Relaxed point defects in Sm6RuGe2S14 (P21)

Each is one defect in a periodic cell, named by the atoms that it adds and removes. Nearby atoms may have rearranged, and its site needn't be the most stable one. Unless it was free, the lattice is the bulk crystal's, which may come from another functional.

One interstitial H atom (Ge8HRu4S56Sm24, charge -1), loosely relaxed in r2SCAN:
93
Lattice="9.9909 -5.7918 0.0016 9.9909 5.7918 0.0016 0.0028 0 17.3031" pbc="T T T"
S 10.93 -1.397 0.113
S 10.914 4.386 0.133
S 4.393 -1.384 0.632
S 14.394 -1.383 0.598
Sm 7.045 -0.084 1.265
Sm 17.037 -0.042 1.258
S 12.496 -4.122 1.448
Ge 2.511 -0.509 1.411
Ge 12.521 -0.5 1.392
S 12.514 1.678 1.467
S 7.211 -2.712 2.192
S 7.231 3.141 2.235
Sm 9.919 -2.907 2.358
Sm 9.928 2.892 2.393
S 9.211 -0.046 2.935
S 19.181 -0.008 2.96
Sm 14.644 -2.919 3.159
Sm 14.651 2.942 3.236
S 12.243 -1.433 3.389
S 12.217 4.39 3.421
S 15.497 0.01 3.538
S 5.563 -0.009 3.58
Ru 7.58 -1.377 4.269
Ru 17.496 -1.274 4.291
S 9.494 -2.73 5.068
S 9.418 3.121 5.094
S 2.838 1.518 5.195
S 12.854 1.551 5.166
Sm 0.412 -0.061 5.447
Sm 10.503 -0.09 5.388
S 5.89 -2.61 5.632
S 5.866 3.17 5.551
S 8.002 -0.161 6.323
Sm 15.082 -0.029 6.252
S 17.824 -0.008 6.421
Sm 5.263 0.178 6.417
Ge 12.43 -3.385 7.188
S 2.526 -1.182 7.223
S 12.492 -1.202 7.225
Ge 12.51 2.437 7.183
Sm 7.994 -2.865 7.365
Sm 7.914 2.784 7.423
H 6.373 1.442 7.702
S 10.517 -4.281 7.9
S 10.605 1.496 7.869
S 14.111 1.537 8.439
S 3.95 1.543 8.532
S 15.835 -1.392 8.872
S 5.898 -1.331 8.891
S 9.389 -1.377 9.436
S 9.363 4.391 9.414
Sm 1.962 0.012 9.903
Sm 11.995 0.038 9.908
S 7.47 -4.105 10.08
Ge 17.442 -0.5 10.114
Ge 7.487 -0.472 10.169
S 7.526 1.702 10.22
S 12.104 -2.892 10.922
S 12.129 2.882 10.87
Sm 14.887 -2.951 11.047
Sm 14.901 2.863 11.045
S 4.109 0.224 11.701
S 14.111 0.249 11.703
Sm 9.549 -2.96 11.868
Sm 9.573 2.871 11.888
S 17.129 -1.365 12.144
S 7.157 -1.39 12.172
S 0.535 0.224 12.218
S 10.542 0.257 12.21
Ru 12.463 -4.204 13.002
Ru 12.474 1.61 12.99
S 14.464 -2.918 13.76
S 14.473 2.885 13.757
S 7.77 -4.32 13.885
S 7.768 1.493 13.9
Sm 5.361 -0.002 14.122
Sm 15.351 -0.006 14.123
S 10.808 -2.91 14.335
S 10.819 2.886 14.351
Sm 0.071 -0.011 14.938
Sm 10.059 0.001 14.929
S 12.764 0.236 15.041
S 2.775 0.216 15.056
S 7.49 -1.224 15.84
Ge 7.483 -3.403 15.888
S 17.478 -1.224 15.854
Ge 7.479 2.388 15.912
Sm 12.94 -2.973 16.061
Sm 12.95 2.831 16.07
S 5.601 1.501 16.692
S 15.594 1.506 16.665
S 9.081 -4.296 17.156
S 9.072 1.491 17.18

One interstitial H atom (Ge8HRu4S56Sm24, atomic moments summing to 0.9 μB), relaxed in r2SCAN:
93
Lattice="9.9909 -5.7918 0.0016 9.9909 5.7918 0.0016 0.0028 0 17.3031" pbc="T T T"
S 10.884 -1.419 0.155
S 10.912 4.388 0.152
S 4.39 -1.392 0.631
S 14.38 -1.411 0.655
Sm 7.048 -0.075 1.245
Sm 17.039 -0.089 1.251
Ge 2.512 -0.509 1.423
Ge 12.491 -0.524 1.414
S 12.494 -4.122 1.462
S 12.491 1.658 1.487
S 7.222 -2.671 2.268
S 7.222 3.108 2.265
Sm 9.923 -2.911 2.396
Sm 9.924 2.884 2.391
S 9.168 -0.009 2.978
S 19.157 -0.016 2.982
Sm 14.62 -2.908 3.181
Sm 14.626 2.886 3.185
S 12.208 -1.423 3.428
S 12.215 4.376 3.431
S 5.512 -0.019 3.54
S 15.505 -0.022 3.545
Ru 7.508 -1.295 4.324
Ru 17.497 -1.305 4.325
S 9.431 -2.66 5.116
S 12.828 1.513 5.147
S 9.434 3.132 5.113
S 2.827 1.523 5.158
Sm 0.411 -0.05 5.436
Sm 10.415 -0.054 5.431
S 5.866 -2.657 5.608
S 5.86 3.12 5.606
Sm 15.062 -0.056 6.243
Sm 5.084 -0.04 6.24
S 7.854 -0.016 6.439
S 17.826 -0.025 6.439
Ge 12.503 -3.383 7.174
S 2.51 -1.193 7.153
S 12.494 -1.202 7.206
Ge 12.517 2.415 7.159
Sm 7.968 -2.852 7.405
Sm 7.966 2.929 7.397
S 10.578 -4.267 7.879
S 10.594 1.507 7.855
S 4.118 1.521 8.424
S 14.135 1.541 8.407
S 15.796 -1.376 8.88
S 5.895 -1.331 8.882
S 9.415 -1.386 9.435
S 9.329 4.457 9.395
Sm 2.006 0.018 9.844
Sm 12.03 0.047 9.872
S 7.426 -4.081 10.096
Ge 7.508 -0.475 10.148
Ge 17.396 -0.473 10.121
S 7.534 1.707 10.109
S 12.102 3.005 10.508
S 12.143 -2.905 10.891
Sm 4.924 2.783 11.042
Sm 14.866 2.95 11.074
S 4.118 0.183 11.704
S 14.081 0.371 11.733
Sm 9.561 -3.016 11.84
Sm 9.621 2.945 11.849
S 17.105 -1.373 12.135
S 7.205 -1.366 12.164
S 0.557 0.177 12.2
S 10.61 0.372 12.19
H 12.434 3.356 12.704
Ru 12.47 -4.221 12.985
Ru 12.481 1.823 13.022
S 14.453 -2.921 13.74
S 14.545 2.889 13.845
S 7.768 -4.326 13.898
S 7.779 1.49 13.879
Sm 5.374 -0.002 14.147
Sm 15.333 -0.012 14.152
S 10.813 -2.91 14.302
S 10.766 2.881 14.423
Sm 10.075 -0.014 14.918
Sm 0.074 0.001 14.951
S 2.774 0.222 15.052
S 12.786 0.14 15.191
S 7.504 -1.228 15.85
Ge 7.489 -3.41 15.906
S 17.479 -1.232 15.851
Ge 7.484 2.379 15.893
Sm 12.934 -2.946 16.064
Sm 12.941 2.798 16.119
S 5.601 1.507 16.683
S 15.605 1.497 16.706
S 9.078 -4.3 17.186
S 9.075 1.484 17.173

One interstitial H atom (Ge16HRu8S112Sm48, charge +1), relaxed in r2SCAN:
185
Lattice="9.9909 -11.5835 0.0016 9.9909 11.5835 0.0016 0.0028 0 17.3031" pbc="T T T"
S 10.914 -7.189 0.126
S 10.921 -1.388 0.109
S 10.91 4.412 0.144
S 10.914 10.178 0.122
S 4.391 -1.383 0.622
S 14.382 -1.374 0.594
S 4.393 4.409 0.618
S 14.391 4.429 0.65
Sm 7.048 -5.851 1.256
Sm 7.032 -0.064 1.253
Sm 17.032 -0.063 1.256
Sm 7.035 5.72 1.253
Ge 12.505 -6.296 1.406
Ge 2.508 -0.507 1.403
Ge 12.509 -0.495 1.391
S 2.5 1.673 1.449
S 12.496 1.686 1.442
Ge 12.504 5.297 1.43
S 12.494 -4.116 1.46
S 12.494 7.474 1.458
S 7.221 -2.662 2.264
S 17.207 -2.658 2.268
S 7.218 3.124 2.264
S 17.213 3.133 2.266
Sm 9.929 -8.684 2.375
Sm 9.928 -2.887 2.372
Sm 9.922 2.898 2.379
Sm 9.923 8.694 2.379
S 9.17 -5.794 2.98
S 9.164 -0.007 2.973
S 19.155 -0.006 2.981
S 9.162 5.783 2.979
Sm 4.627 -2.888 3.187
Sm 14.616 -2.888 3.182
Sm 4.622 2.897 3.181
Sm 14.622 2.902 3.191
S 12.214 -7.197 3.416
S 2.219 -1.403 3.417
S 12.216 -1.395 3.401
S 12.212 4.383 3.431
S 5.521 -5.801 3.558
S 5.514 -0.02 3.559
S 15.502 -0.015 3.553
S 5.514 5.775 3.554
Ru 7.515 -7.085 4.326
Ru 7.514 -1.296 4.327
Ru 17.498 -1.293 4.328
Ru 7.509 4.492 4.325
S 9.449 -8.448 5.102
S 9.452 -2.652 5.102
S 9.444 3.132 5.106
S 9.439 8.929 5.106
S 12.823 -4.259 5.156
S 2.832 1.528 5.155
S 12.826 1.532 5.157
S 12.822 7.321 5.154
Sm 10.42 -5.836 5.438
Sm 0.425 -0.045 5.435
Sm 10.417 -0.04 5.431
Sm 10.412 5.745 5.438
S 5.87 -2.66 5.615
S 15.852 -2.655 5.61
S 5.862 3.128 5.606
S 15.86 3.136 5.614
Sm 5.084 -5.828 6.254
Sm 5.078 -0.046 6.259
Sm 15.071 -0.041 6.256
Sm 5.075 5.744 6.253
S 7.857 -5.8 6.435
S 7.853 -0.015 6.44
S 17.84 -0.015 6.444
S 7.845 5.776 6.437
S 12.5 -6.992 7.215
Ge 12.511 -3.384 7.176
S 2.508 -1.196 7.216
S 12.501 -1.201 7.202
Ge 2.519 2.41 7.173
Ge 12.511 2.417 7.173
S 12.502 4.598 7.219
Ge 12.509 8.208 7.168
Sm 7.991 -8.653 7.388
Sm 7.99 -2.853 7.393
Sm 7.974 2.925 7.389
Sm 7.974 8.729 7.392
S 10.593 -10.066 7.887
S 10.595 -4.271 7.894
S 10.597 1.52 7.887
S 10.586 7.324 7.878
S 4.117 -4.256 8.432
S 14.113 -4.264 8.436
S 4.119 1.526 8.434
S 14.118 1.537 8.434
S 5.88 -1.365 8.884
S 15.838 -1.359 8.894
S 5.857 4.419 8.869
S 15.886 4.439 8.86
S 9.407 -7.177 9.417
S 9.4 -1.369 9.442
S 9.377 4.424 9.408
S 9.378 10.204 9.432
Sm 12.013 -5.767 9.9
Sm 2.005 0.034 9.904
Sm 12.022 0.011 9.867
Sm 11.984 5.856 9.892
Ge 7.5 -6.273 10.122
S 7.486 -4.094 10.083
Ge 7.476 -0.484 10.147
Ge 17.452 -0.483 10.138
S 7.491 1.7 10.098
S 17.469 1.7 10.094
Ge 7.456 5.308 10.118
S 7.488 7.488 10.085
S 12.116 2.881 10.788
S 12.134 -8.712 10.87
S 12.148 -2.884 10.877
S 12.124 8.648 10.883
Sm 4.913 -2.955 11.038
Sm 4.912 2.835 11.046
Sm 14.936 2.905 11.021
Sm 14.921 -2.979 11.057
S 14.11 -5.564 11.712
S 4.123 0.219 11.695
S 14.094 0.331 11.739
S 14.115 5.986 11.687
Sm 9.572 -8.751 11.864
Sm 9.57 -2.979 11.852
Sm 9.527 2.902 11.86
Sm 9.557 8.627 11.877
S 7.182 -7.147 12.147
S 7.138 4.435 12.142
S 10.555 -5.562 12.2
S 7.176 -1.375 12.163
S 17.133 -1.368 12.157
S 0.548 0.221 12.205
S 10.588 0.333 12.203
S 10.529 5.99 12.21
Ru 12.472 -4.18 12.981
Ru 2.48 1.588 12.98
Ru 12.473 1.769 12.982
H 12.478 3.338 12.984
Ru 12.471 7.348 12.981
S 4.469 -2.94 13.738
S 4.474 2.873 13.749
S 14.452 -2.886 13.761
S 14.549 2.877 13.779
S 7.787 -4.296 13.888
S 7.764 1.491 13.88
S 17.759 1.486 13.894
S 7.759 7.283 13.889
Sm 5.389 -5.762 14.117
Sm 5.364 -0.001 14.122
Sm 5.362 5.781 14.137
Sm 15.38 -0.022 14.165
S 10.817 -8.703 14.327
S 10.822 -2.875 14.313
S 10.83 8.65 14.329
S 10.755 2.885 14.386
Sm 10.05 -5.806 14.931
Sm 0.069 0.002 14.938
Sm 10.017 -0.018 14.937
S 12.753 -5.567 15.03
S 2.773 0.222 15.038
S 12.741 0.33 15
Sm 10.051 5.825 14.956
S 12.774 5.983 15.044
S 7.485 -7.014 15.856
Ge 7.489 -3.401 15.903
S 7.477 -1.222 15.86
S 17.488 -1.223 15.863
Ge 7.47 2.388 15.899
Ge 17.473 2.389 15.906
S 7.492 4.568 15.851
Ge 7.467 8.181 15.903
Sm 2.963 -2.977 16.064
Sm 12.928 -2.998 16.072
Sm 2.949 2.82 16.061
Sm 12.956 2.888 16.098
S 5.606 -4.278 16.679
S 15.581 -4.284 16.683
S 5.592 1.51 16.678
S 15.586 1.519 16.69
S 9.071 -10.085 17.181
S 9.083 -4.292 17.176
S 9.065 1.498 17.175
S 9.057 7.298 17.188
